Relaxed surfaces of Sc6B8NF (P21/m)

Miller indices refer to the conventional cell with roughly a = 5.5 Å, b = 3.2 Å, c = 19.5 Å, beta = 95.4°. A slab's termination, or an adsorbate's site, needn't be the most stable one. Unless it was free, the lattice is the bulk crystal's, which may come from another functional.

A (014) slab (64 B, 8 F, 8 N and 48 Sc atoms), relaxed in r2SCAN with the first 48 atoms held:
128
Lattice="5.4791 0 0 -1.7539 23.2187 0 0 0 25.347" pbc="T T F"
B -0.42 13.516 10.853
B 1.407 13.514 10.851
B 4.148 4.989 10.969
B 2.324 5.056 11.013
Sc 3.156 19.571 11.015
Sc 0.493 11.183 11.221
Sc 2.173 22.707 11.166
Sc 3.153 2.726 11.384
B 4.155 17.337 11.448
B 2.323 17.346 11.454
B -0.419 8.84 11.584
B 1.405 8.842 11.586
Sc 3.232 14.989 11.807
N 1.445 20.84 11.838
N 2.281 0.661 11.927
Sc 0.494 6.512 11.957
B 2.321 12.659 12.179
B 4.144 12.661 12.18
B 1.403 4.155 12.31
B 5.05 4.164 12.316
Sc 0.572 18.775 12.381
Sc 3.232 10.318 12.543
Sc -0.201 22.013 12.598
Sc 0.569 1.93 12.749
B 1.402 16.445 12.751
B -0.423 16.512 12.795
B 2.318 7.987 12.913
B 4.146 7.985 12.911
Sc 0.495 14.126 13.13
F -1.341 20.102 13.241
F 3.312 22.9 13.173
Sc 3.23 5.657 13.284
B -0.42 11.799 13.502
B 1.407 11.796 13.501
B 4.148 3.271 13.619
B 2.324 3.339 13.662
Sc 3.156 17.854 13.665
Sc 2.173 20.989 13.816
Sc 0.493 9.465 13.871
Sc 3.153 1.008 14.033
B 2.323 15.628 14.103
B 4.155 15.62 14.098
B -0.419 7.122 14.234
B 1.405 7.124 14.235
Sc 3.232 13.271 14.457
N 1.445 19.123 14.487
Sc 0.494 4.795 14.606
N 0.527 22.162 14.576
Sc 0.498 5.789 7.489
B -0.336 19.721 7.728
B 1.222 19.752 7.663
Sc 0.473 17.49 7.85
F 4.873 3.201 7.943
B 2.462 11.208 7.856
B 4.009 11.212 7.854
Sc 3.24 9.002 7.98
F 0.246 0.088 8.107
Sc 2.974 21.237 8.146
B 2.385 6.743 8.453
B 4.101 6.739 8.479
Sc 0.49 12.942 8.484
B 1.299 15.248 8.456
B -0.324 15.261 8.454
Sc 3.979 1.322 8.555
Sc 3.226 4.428 8.808
B -1.401 19.047 8.802
B 2.293 19.05 8.825
B -0.394 10.575 8.948
B 1.384 10.577 8.949
Sc 3.223 16.647 9.119
N 2.362 2.372 9.244
N 1.497 22.661 9.193
Sc 0.499 8.244 9.305
B 2.325 14.394 9.565
B 4.132 14.399 9.571
B -0.425 5.885 9.698
B 1.41 5.858 9.672
Sc 1.558 0.544 9.814
Sc 0.535 20.539 9.78
Sc 3.235 12.077 9.934
Sc 0.577 3.645 10.01
B 1.388 18.164 10.112
B -0.434 18.235 10.167
B 2.328 9.689 10.269
B 4.141 9.692 10.273
F 5.066 1.426 10.458
Sc 0.485 15.886 10.581
F -1.312 21.817 10.64
Sc 3.232 7.391 10.67
B 2.321 10.945 14.834
B 4.141 10.95 14.836
B 1.389 2.449 14.96
B 5.044 2.459 14.963
Sc 0.551 17.044 15.044
Sc 3.231 8.584 15.105
Sc 0.533 0.159 15.315
B 1.402 14.735 15.386
B -0.429 14.792 15.423
Sc -0.127 20.296 15.41
B 2.313 6.285 15.544
B 4.145 6.283 15.541
F -1.269 18.443 15.489
F 3.37 21.137 15.666
Sc 0.492 12.428 15.825
Sc 3.226 3.972 15.971
B -0.401 10.079 16.149
B 1.385 10.083 16.151
B 2.322 1.617 16.3
B 4.093 1.554 16.251
Sc 3.169 16.125 16.391
Sc 2.361 19.097 16.496
Sc 0.491 7.786 16.553
B 2.363 13.877 16.648
B 4.078 13.904 16.657
B -0.365 5.439 16.773
B 1.345 5.438 16.774
Sc 1.361 22.568 16.856
Sc 3.229 11.508 17.133
N 1.35 17.34 17.181
N 0.835 20.298 17.216
Sc 0.475 3.129 17.276
B 2.423 9.194 17.253
B 4.037 9.196 17.252
B 1.241 0.859 17.387
B 5.168 0.863 17.366
Sc 0.55 15.198 17.583
Sc 3.231 6.831 17.752
Sc 0.183 18.621 18.227

A (011) slab (64 B, 8 F, 8 N and 48 Sc atoms), relaxed in r2SCAN:
128
Lattice="5.4791 0 0 -1.7539 19.7372 0 0 0 28.0504" pbc="T T F"
Sc 3.242 3.365 7.522
B -0.283 4.908 7.92
B 1.358 4.929 7.916
Sc 3.248 6.759 7.964
Sc 3.942 0.349 8.35
B -0.313 8.455 8.494
B 1.317 8.458 8.492
Sc 3.228 10.238 8.498
F -1.522 18.865 8.609
N 2.405 1.676 8.725
Sc 0.579 3.009 9.015
B -0.34 11.923 9.035
B 1.29 11.933 9.039
Sc 3.182 13.715 9.027
B 4.16 4.732 9.328
B 2.373 4.783 9.333
Sc 2.989 17.011 9.423
B 1.254 15.422 9.507
Sc 0.513 6.47 9.609
B -0.389 15.453 9.565
N 1.5 18.715 9.845
B 2.35 8.229 9.86
B 4.133 8.228 9.86
Sc 1.568 0.221 9.963
Sc 0.49 9.97 10.192
B 2.326 11.731 10.409
B 4.105 11.728 10.405
F 5.123 1.276 10.497
Sc 3.214 2.812 10.578
Sc 0.461 13.473 10.714
B -0.398 4.488 10.887
B 1.435 4.465 10.876
B 4.083 15.248 10.938
B 2.286 15.24 10.953
Sc 3.254 6.248 11.14
Sc 0.528 16.951 11.217
B -0.41 7.974 11.439
B 1.416 7.978 11.44
F -1.297 18.489 11.525
Sc 2.205 19.504 11.619
Sc 3.229 9.735 11.685
N 2.315 1.111 11.844
B -0.437 11.482 11.985
B 1.394 11.477 11.986
Sc 0.604 2.616 12.151
Sc 3.207 13.234 12.223
B 4.175 4.195 12.427
B 2.356 4.272 12.44
B -0.457 15.037 12.533
B 1.373 14.953 12.512
Sc 0.514 5.992 12.697
Sc 3.14 16.617 12.75
B 2.337 7.736 12.983
B 4.149 7.736 12.983
N 1.437 18.102 13.011
Sc 0.489 9.489 13.245
Sc -0.194 19.471 13.241
F 5.071 0.756 13.451
B 2.313 11.24 13.53
B 4.123 11.242 13.528
Sc 3.185 2.305 13.71
Sc 0.471 12.982 13.784
B 1.427 3.971 13.978
B 5.087 3.988 13.975
B 4.118 14.739 14.075
B 2.298 14.756 14.073
Sc 3.255 5.745 14.267
Sc 0.54 16.422 14.34
B -0.398 7.485 14.522
B 1.412 7.487 14.521
F -1.346 17.971 14.6
Sc 3.236 9.238 14.805
Sc 2.166 18.993 14.81
N 2.288 0.625 15.039
B -0.424 10.991 15.068
B 1.388 10.991 15.067
Sc 0.585 2.11 15.3
Sc 3.211 12.735 15.353
B 4.182 3.69 15.517
B 2.352 3.774 15.539
B -0.449 14.531 15.623
B 1.369 14.455 15.61
Sc 0.518 5.493 15.828
Sc 3.121 16.111 15.899
B 2.331 7.25 16.065
B 4.163 7.245 16.065
N 1.41 17.616 16.206
Sc 0.496 8.992 16.365
Sc -0.234 18.96 16.432
F 5.022 0.238 16.525
B 2.309 10.749 16.611
B 4.135 10.753 16.611
Sc 3.198 1.776 16.833
Sc 0.471 12.479 16.91
B 1.439 3.487 17.098
B 5.121 3.479 17.113
B 4.123 14.239 17.164
B 2.29 14.262 17.175
Sc 3.265 5.254 17.337
Sc 0.511 15.915 17.472
B -0.38 6.998 17.646
B 1.4 6.996 17.641
F -1.398 17.451 17.553
Sc 3.235 8.757 17.858
Sc 2.157 18.506 18.087
N 2.225 0.012 18.205
B -0.407 10.499 18.191
B 1.375 10.498 18.191
Sc 3.212 12.257 18.442
B 2.471 3.305 18.543
B 4.115 3.274 18.485
Sc 0.736 1.716 18.627
B 1.353 13.944 18.718
B -0.435 13.995 18.723
Sc 0.543 5.012 19.023
B 2.435 6.794 19.012
B 4.065 6.804 19.015
Sc 3.147 15.718 19.036
N 1.321 17.051 19.325
F 3.493 19.599 19.442
Sc 0.498 8.488 19.553
B 2.408 10.269 19.558
B 4.039 10.272 19.556
Sc -0.217 18.378 19.701
Sc 0.478 11.968 20.086
B 2.367 13.798 20.134
B 4.008 13.819 20.13
Sc 0.483 15.362 20.529

A (102) slab (48 B, 6 F, 6 N and 36 Sc atoms), relaxed in r2SCAN:
96
Lattice="3.1575 0 0 0 23.2634 0 0 0 29.2372" pbc="T T F"
F 0.789 21.81 7.449
Sc 0.789 0.645 8.101
B 2.368 2.457 8.175
Sc 2.368 4.966 8.559
B 0.789 6.817 8.678
Sc 2.368 20.961 8.742
B 0.789 2.956 8.827
Sc 0.789 9.331 8.947
B 2.368 11.231 8.989
B 2.368 7.353 9.216
Sc 2.368 13.746 9.212
B 0.789 15.627 9.252
B 0.789 11.761 9.494
Sc 0.789 18.117 9.5
N 2.368 23.062 9.607
B 2.368 16.17 9.758
N 0.789 20.418 10.157
Sc 2.368 2.057 10.416
B 0.789 3.96 10.359
B 2.368 8.415 10.728
Sc 0.789 22.419 10.827
Sc 0.789 6.417 10.981
B 0.789 12.845 11.011
B 2.368 4.416 11.142
B 2.368 17.304 11.242
Sc 2.368 10.837 11.301
B 0.789 8.891 11.48
Sc 0.789 15.289 11.564
B 2.368 13.328 11.748
Sc 2.368 19.683 11.661
F 0.789 1.103 11.988
B 0.789 17.791 12.004
F 2.368 22.083 12.483
B 2.368 5.478 12.645
Sc 0.789 3.562 12.874
B 0.789 9.883 13.002
Sc 2.368 7.916 13.214
B 2.368 14.344 13.26
B 0.789 5.93 13.448
Sc 0.789 12.368 13.482
B 0.789 18.87 13.469
Sc 2.368 0.793 13.633
Sc 2.368 16.829 13.736
B 2.368 10.383 13.751
B 0.789 14.849 14.004
Sc 0.789 21.236 14.201
B 2.368 19.317 14.251
N 2.368 2.84 14.356
N 0.789 0.154 14.881
Sc 2.368 5.021 15.036
B 0.789 6.94 14.986
B 2.368 11.409 15.233
Sc 0.789 9.429 15.501
B 0.789 15.874 15.486
Sc 0.789 2.201 15.604
B 2.368 7.387 15.768
Sc 2.368 13.89 15.755
B 2.368 20.327 15.789
B 0.789 11.913 15.978
Sc 0.789 18.341 16.023
B 2.368 16.375 16.235
Sc 2.368 22.695 16.363
B 0.789 20.78 16.592
F 0.789 4.175 16.754
F 2.368 1.891 17.25
B 2.368 8.467 17.234
B 0.789 12.929 17.489
Sc 0.789 6.574 17.576
Sc 2.368 10.968 17.673
B 2.368 17.366 17.757
Sc 0.789 15.421 17.936
B 0.789 8.953 17.995
B 0.789 21.841 18.096
B 2.368 13.412 18.227
Sc 2.368 19.841 18.257
Sc 2.368 3.838 18.41
B 0.789 17.842 18.509
Sc 0.789 0.937 18.821
B 2.368 22.298 18.878
N 2.368 5.84 19.081
B 0.789 10.087 19.479
N 0.789 3.195 19.63
Sc 2.368 8.141 19.738
B 2.368 14.496 19.743
B 2.368 10.631 19.985
Sc 0.789 12.512 20.025
B 0.789 18.905 20.022
B 0.789 15.026 20.248
Sc 2.368 16.927 20.29
B 2.368 0.038 20.41
Sc 0.789 5.297 20.495
B 2.368 19.441 20.559
Sc 0.789 21.292 20.678
B 0.789 0.537 21.063
Sc 2.368 2.349 21.137
F 2.368 4.447 21.789

A (10-3) slab (48 B, 6 F, 6 N and 36 Sc atoms), relaxed in r2SCAN:
96
Lattice="3.1575 0 0 0 24.3966 0 0 0 26.7102" pbc="T T F"
Sc 2.368 13.639 7.504
F 0.789 18.61 7.524
B 0.789 11.871 7.703
N 0.789 15.416 7.688
B 0.789 2.908 7.842
B 2.368 7.368 7.812
Sc 0.789 9.242 7.84
Sc 2.368 16.829 7.758
B 2.368 22.839 7.821
Sc 0.789 0.369 7.933
Sc 2.368 4.817 7.924
Sc 2.368 20.453 8.041
B 2.368 11.27 8.239
B 2.368 2.338 8.318
B 0.789 6.791 8.308
B 0.789 22.267 8.283
B 2.368 10.109 9.686
B 2.368 1.155 9.76
B 0.789 5.623 9.755
Sc 0.789 15.543 9.843
B 0.789 21.078 9.753
N 2.368 16.928 9.919
Sc 0.789 11.919 10.023
Sc 2.368 7.607 10.145
F 2.368 13.888 10.113
Sc 0.789 3.156 10.176
Sc 0.789 18.585 10.157
Sc 2.368 23.085 10.175
B 0.789 9.527 10.396
B 2.368 20.504 10.436
B 0.789 0.627 10.472
B 2.368 5.094 10.476
B 2.368 3.999 11.928
B 0.789 8.5 11.934
B 2.368 19.47 11.918
B 0.789 23.92 11.925
Sc 2.368 10.432 12.11
F 0.789 15.185 12.073
N 0.789 12.096 12.235
Sc 2.368 1.486 12.264
Sc 0.789 5.956 12.272
Sc 2.368 13.498 12.337
Sc 2.368 17.071 12.275
Sc 0.789 21.416 12.267
B 0.789 3.453 12.646
B 2.368 7.922 12.628
B 0.789 18.88 12.615
B 2.368 23.372 12.639
B 0.789 2.337 14.071
B 2.368 6.829 14.095
B 0.789 17.787 14.083
B 2.368 22.257 14.064
Sc 2.368 4.293 14.444
Sc 0.789 8.638 14.435
Sc 0.789 12.211 14.374
Sc 2.368 19.753 14.438
Sc 0.789 24.223 14.447
N 2.368 13.613 14.475
F 2.368 10.525 14.638
Sc 0.789 15.278 14.601
B 2.368 1.789 14.785
B 0.789 6.239 14.792
B 2.368 17.21 14.776
B 0.789 21.71 14.783
B 2.368 0.685 16.238
B 0.789 20.615 16.234
B 0.789 5.205 16.274
B 2.368 16.182 16.315
Sc 0.789 2.625 16.535
Sc 2.368 22.553 16.534
Sc 2.368 7.124 16.554
F 0.789 11.821 16.598
Sc 0.789 18.102 16.565
Sc 2.368 13.79 16.687
N 0.789 8.781 16.792
Sc 2.368 10.166 16.868
B 0.789 0.158 16.95
B 2.368 4.631 16.957
B 0.789 15.6 17.025
B 2.368 20.086 16.955
B 2.368 3.443 18.428
B 2.368 18.918 18.402
B 0.789 23.371 18.392
B 0.789 14.44 18.471
Sc 0.789 5.256 18.669
Sc 2.368 0.944 18.777
Sc 0.789 20.893 18.786
B 0.789 2.871 18.889
Sc 2.368 16.467 18.87
B 0.789 18.341 18.898
B 2.368 22.802 18.868
Sc 0.789 8.88 18.952
N 2.368 10.293 19.022
B 2.368 13.838 19.007
F 2.368 7.099 19.187
Sc 0.789 12.071 19.206

A (10-2) slab (48 B, 6 F, 6 N and 36 Sc atoms), relaxed in r2SCAN:
96
Lattice="3.1575 0 0 0 21.5478 0 0 0 31.496" pbc="T T F"
F 2.368 15.501 7.309
Sc 0.789 13.907 7.57
B 2.368 12.228 7.937
Sc 2.368 9.796 8.615
B 0.789 11.758 8.601
B 0.789 7.961 8.98
Sc 2.368 16.146 9.318
Sc 0.789 5.52 9.591
B 2.368 7.514 9.579
N 0.789 14.683 9.736
B 2.368 3.648 9.905
Sc 2.368 13.034 10.093
B 0.789 11.056 10.269
Sc 2.368 1.187 10.481
B 0.789 3.198 10.48
B 0.789 20.873 10.79
B 2.368 10.665 11.067
B 2.368 6.681 11.227
Sc 0.789 8.703 11.199
Sc 0.789 18.434 11.372
B 2.368 20.417 11.383
N 2.368 16.752 11.608
Sc 0.789 15.409 11.724
B 0.789 6.32 12.036
B 0.789 2.345 12.13
Sc 2.368 4.371 12.138
F 2.368 13.737 12.344
Sc 0.789 11.737 12.63
B 2.368 9.913 12.744
B 2.368 1.98 12.935
Sc 0.789 0.023 13.024
B 2.368 19.575 13.02
Sc 2.368 7.526 13.613
B 0.789 9.484 13.555
B 0.789 5.556 13.685
Sc 2.368 17.315 13.832
B 0.789 19.126 13.801
F 0.789 15.386 13.993
Sc 0.789 3.173 14.514
B 2.368 5.172 14.5
B 2.368 1.193 14.579
Sc 2.368 13.786 14.608
N 0.789 12.387 14.803
Sc 2.368 10.733 15.03
B 0.789 8.788 15.24
B 0.789 0.795 15.384
Sc 2.368 20.344 15.401
B 0.789 18.336 15.46
B 2.368 8.376 16.036
B 2.368 4.37 16.112
Sc 0.789 6.369 16.095
B 2.368 17.924 16.256
Sc 0.789 15.979 16.466
N 2.368 14.325 16.693
B 0.789 3.971 16.917
Sc 0.789 12.926 16.888
Sc 2.368 1.992 16.981
B 0.789 21.541 16.995
F 2.368 11.326 17.503
B 2.368 7.587 17.695
Sc 0.789 9.397 17.664
B 2.368 21.157 17.811
B 2.368 17.229 17.941
Sc 0.789 19.187 17.883
Sc 2.368 5.142 18.471
B 0.789 7.137 18.476
B 0.789 3.185 18.561
B 0.789 16.8 18.752
Sc 2.368 14.976 18.866
F 0.789 12.975 19.152
Sc 0.789 0.794 19.358
B 2.368 2.819 19.366
B 2.368 20.393 19.46
Sc 2.368 11.304 19.772
N 0.789 9.961 19.888
B 0.789 6.296 20.113
Sc 2.368 8.279 20.124
Sc 2.368 18.009 20.297
B 0.789 20.032 20.269
B 0.789 16.048 20.429
B 2.368 5.84 20.706
B 2.368 1.967 21.016
Sc 0.789 3.978 21.015
B 2.368 15.656 21.227
Sc 0.789 13.679 21.403
B 0.789 1.517 21.591
N 2.368 12.029 21.76
B 0.789 19.198 21.917
Sc 2.368 21.192 21.905
Sc 0.789 10.567 22.178
B 2.368 18.752 22.516
B 2.368 14.955 22.894
Sc 0.789 16.916 22.881
B 0.789 14.484 23.559
Sc 2.368 12.805 23.926
F 0.789 11.211 24.187

A (012) slab (64 B, 8 F, 8 N and 48 Sc atoms), relaxed in r2SCAN:
128
Lattice="5.4791 0 0 -1.7539 20.4809 0 0 0 26.729" pbc="T T F"
Sc 3.246 4.779 7.491
Sc 3.187 15.725 7.749
Sc 3.969 1.683 7.91
B 2.465 10.262 7.862
B 4.011 10.27 7.862
F 0.237 0.397 7.956
B -0.275 6.268 8.114
B 1.345 6.285 8.114
Sc 0.485 12.05 8.119
B 1.258 17.319 8.328
N 2.404 2.932 8.427
Sc 3.251 8.072 8.398
B -0.396 17.344 8.389
Sc 2.989 18.914 8.476
Sc 0.578 4.22 8.901
B 2.354 13.729 8.855
B 4.068 13.726 8.855
B -0.398 9.882 9.069
B 1.392 9.882 9.067
N 3.253 0.087 9.152
Sc 0.461 15.22 9.229
Sc 1.57 1.31 9.441
B 2.368 5.939 9.479
B 4.159 5.892 9.469
Sc 3.224 11.573 9.695
B -1.387 17.001 9.757
B 2.282 16.989 9.772
Sc 0.511 7.643 9.968
F 5.107 2.27 10.079
B -0.44 13.146 10.221
B 1.387 13.137 10.218
Sc 0.524 18.614 10.236
Sc 3.21 3.802 10.418
B 2.336 9.308 10.548
B 4.143 9.308 10.547
Sc 3.202 14.847 10.8
F -1.305 20.114 10.793
Sc 3.953 0.617 11.019
B -0.394 5.421 10.966
B 1.428 5.4 10.953
Sc 0.488 10.985 11.126
B 1.361 16.474 11.272
B -0.451 16.565 11.308
N 2.309 1.919 11.426
Sc 3.255 7.14 11.472
B 2.299 12.657 11.733
B 4.134 12.66 11.732
Sc 3.134 18.081 11.744
Sc 0.603 3.368 11.93
B -0.412 8.799 12.03
B 1.418 8.8 12.031
Sc 0.469 14.344 12.246
N 1.432 19.508 12.199
B 4.175 4.899 12.438
B 2.355 4.971 12.461
Sc 1.56 0.353 12.621
Sc 3.233 10.489 12.622
B -1.355 16.035 12.791
B 2.291 16.05 12.792
F 5.07 1.325 12.982
Sc 0.513 6.634 12.977
B -0.425 12.165 13.203
B 1.387 12.165 13.201
Sc 0.539 17.66 13.294
Sc 3.187 2.821 13.435
B 2.338 8.316 13.528
B 4.151 8.316 13.526
F -1.345 19.156 13.747
Sc 3.213 13.847 13.752
B 1.434 4.431 13.937
B 5.081 4.446 13.938
Sc 0.492 9.992 14.107
Sc 2.166 20.128 14.108
B 1.371 15.51 14.268
B -0.45 15.582 14.291
N 2.294 0.973 14.53
Sc 3.256 6.136 14.483
B 2.307 11.681 14.698
B 4.137 11.682 14.699
Sc 3.122 17.113 14.799
Sc 0.591 2.4 14.985
B -0.409 7.821 14.997
B 1.426 7.824 14.996
Sc 0.47 13.341 15.257
N 1.416 18.562 15.303
B 4.176 3.916 15.421
B 2.364 4.007 15.457
Sc 3.238 9.496 15.603
Sc -0.228 19.864 15.71
B 2.297 15.081 15.776
B 4.119 15.06 15.763
F 5.03 0.367 15.936
Sc 0.523 5.634 15.929
B -0.417 11.173 16.182
B 1.389 11.173 16.182
Sc 0.516 16.679 16.311
Sc 3.201 1.867 16.493
B 2.338 7.343 16.511
B 4.165 7.335 16.508
F -1.381 18.211 16.65
Sc 3.214 12.838 16.761
B 1.444 3.492 16.957
B 5.113 3.48 16.972
Sc 0.502 8.908 17.034
B 1.357 14.542 17.25
B -0.434 14.589 17.261
Sc 2.155 19.171 17.288
Sc 3.265 5.261 17.5
N 0.473 20.394 17.577
B 2.333 10.599 17.662
B 4.123 10.599 17.661
Sc 3.147 16.261 17.828
B -0.343 6.755 17.874
B 1.371 6.752 17.874
Sc 0.736 1.567 18.253
B 4.121 3.137 18.34
Sc 0.475 12.409 18.331
N 1.321 17.548 18.302
B 2.468 3.162 18.401
Sc 3.24 8.431 18.61
B 2.38 14.196 18.615
B 4 14.213 18.615
Sc -0.244 18.798 18.819
F 3.488 20.084 18.773
B -0.286 10.211 18.867
B 1.26 10.219 18.867
Sc 0.538 4.756 18.98
Sc 0.479 15.702 19.238

A (014) slab (64 B, 8 F, 8 N and 48 Sc atoms), relaxed in r2SCAN:
128
Lattice="5.4791 0 0 -1.7539 23.2187 0 0 0 26.409" pbc="T T F"
B -0.377 19.689 7.728
B 1.177 19.726 7.666
Sc 0.435 17.458 7.877
F 0.226 0.066 8.098
Sc 2.919 21.236 8.124
Sc 4.004 1.394 8.424
B -0.362 15.23 8.474
B 1.27 15.221 8.476
Sc 0.466 12.947 8.612
Sc 3.269 4.56 8.779
B 2.247 19.043 8.831
B 4.035 19.039 8.807
N 2.412 2.45 9.188
B -0.311 10.579 9.175
B 1.291 10.579 9.179
Sc 3.186 16.641 9.156
N 1.485 22.697 9.153
Sc 0.51 8.262 9.256
B 2.301 14.346 9.573
B 4.094 14.349 9.577
Sc 1.572 0.616 9.733
B -0.318 5.922 9.762
B 1.399 5.929 9.759
Sc 0.493 20.542 9.773
Sc 3.219 11.989 9.881
Sc 0.607 3.68 9.959
B 1.341 18.165 10.138
B -0.479 18.238 10.191
B 2.342 9.708 10.266
B 4.128 9.707 10.266
F 5.097 1.326 10.597
Sc 3.262 7.357 10.567
Sc 0.447 15.886 10.609
F -1.302 21.818 10.627
B -0.45 13.51 10.895
B 1.379 13.509 10.894
B 2.366 5.048 10.991
B 4.196 5.004 10.968
Sc 3.109 19.602 10.987
Sc 2.197 22.713 11.09
Sc 3.225 2.741 11.325
Sc 0.482 11.21 11.325
B 2.278 17.361 11.486
B 4.093 17.351 11.479
B -0.403 8.836 11.56
B 1.41 8.84 11.561
N 2.311 0.649 11.822
Sc 3.196 14.995 11.826
N 1.429 20.866 11.845
Sc 0.526 6.519 11.953
B 2.303 12.655 12.206
B 4.116 12.656 12.207
B 1.442 4.122 12.258
B 5.102 4.134 12.272
Sc 0.523 18.788 12.408
Sc 3.23 10.319 12.526
Sc -0.201 22.041 12.579
Sc 0.611 1.906 12.692
B -0.472 16.543 12.847
B 1.361 16.474 12.806
B 2.339 7.968 12.86
B 4.16 7.969 12.861
Sc 3.268 5.644 13.248
Sc 0.457 14.14 13.161
F 3.316 22.899 13.155
F -1.344 20.104 13.254
B -0.435 11.815 13.548
B 1.386 11.816 13.549
B 4.198 3.241 13.562
B 2.365 3.31 13.603
Sc 3.115 17.878 13.717
Sc 2.172 20.961 13.83
Sc 0.495 9.465 13.883
Sc 3.202 0.995 14.001
B 4.102 15.65 14.138
B -0.391 7.127 14.202
B 1.422 7.128 14.203
B 2.283 15.661 14.151
Sc 3.199 13.265 14.456
Sc 0.529 4.789 14.583
N 1.415 19.134 14.587
N 0.542 22.136 14.564
B 2.315 10.943 14.848
B 4.128 10.947 14.849
B 1.447 2.423 14.923
B 5.111 2.432 14.93
Sc 3.243 8.574 15.084
Sc 0.5 17.043 15.084
Sc -0.225 20.289 15.319
Sc 0.616 0.181 15.422
B 1.36 14.736 15.418
B -0.471 14.779 15.441
B 2.346 6.275 15.515
B 4.175 6.274 15.514
Sc 3.279 3.898 15.8
Sc 0.463 12.427 15.842
F -1.372 18.458 15.812
F 3.273 21.184 15.783
B -0.402 10.076 16.143
B 1.383 10.076 16.143
B 4.204 1.546 16.219
B 2.384 1.618 16.271
Sc 3.119 16.104 16.45
Sc 0.506 7.795 16.528
B 2.326 13.854 16.65
B 4.044 13.862 16.647
Sc 1.479 22.46 16.636
Sc 2.153 19.168 16.676
B -0.369 5.435 16.832
B 1.424 5.438 16.836
B 2.434 9.205 17.23
B 4.037 9.205 17.234
Sc 3.216 11.521 17.153
N 1.313 17.333 17.221
Sc 0.54 3.142 17.253
N 0.486 20.305 17.256
B 1.478 0.74 17.578
B 5.169 0.744 17.603
Sc 0.457 15.224 17.63
Sc 3.26 6.837 17.797
B 2.456 4.563 17.933
B 4.088 4.554 17.935
Sc -0.278 18.39 17.985
F 3.499 19.718 18.311
Sc -0.947 21.766 18.285
Sc 3.29 2.326 18.532
B 2.548 0.057 18.743
B 4.102 0.094 18.681
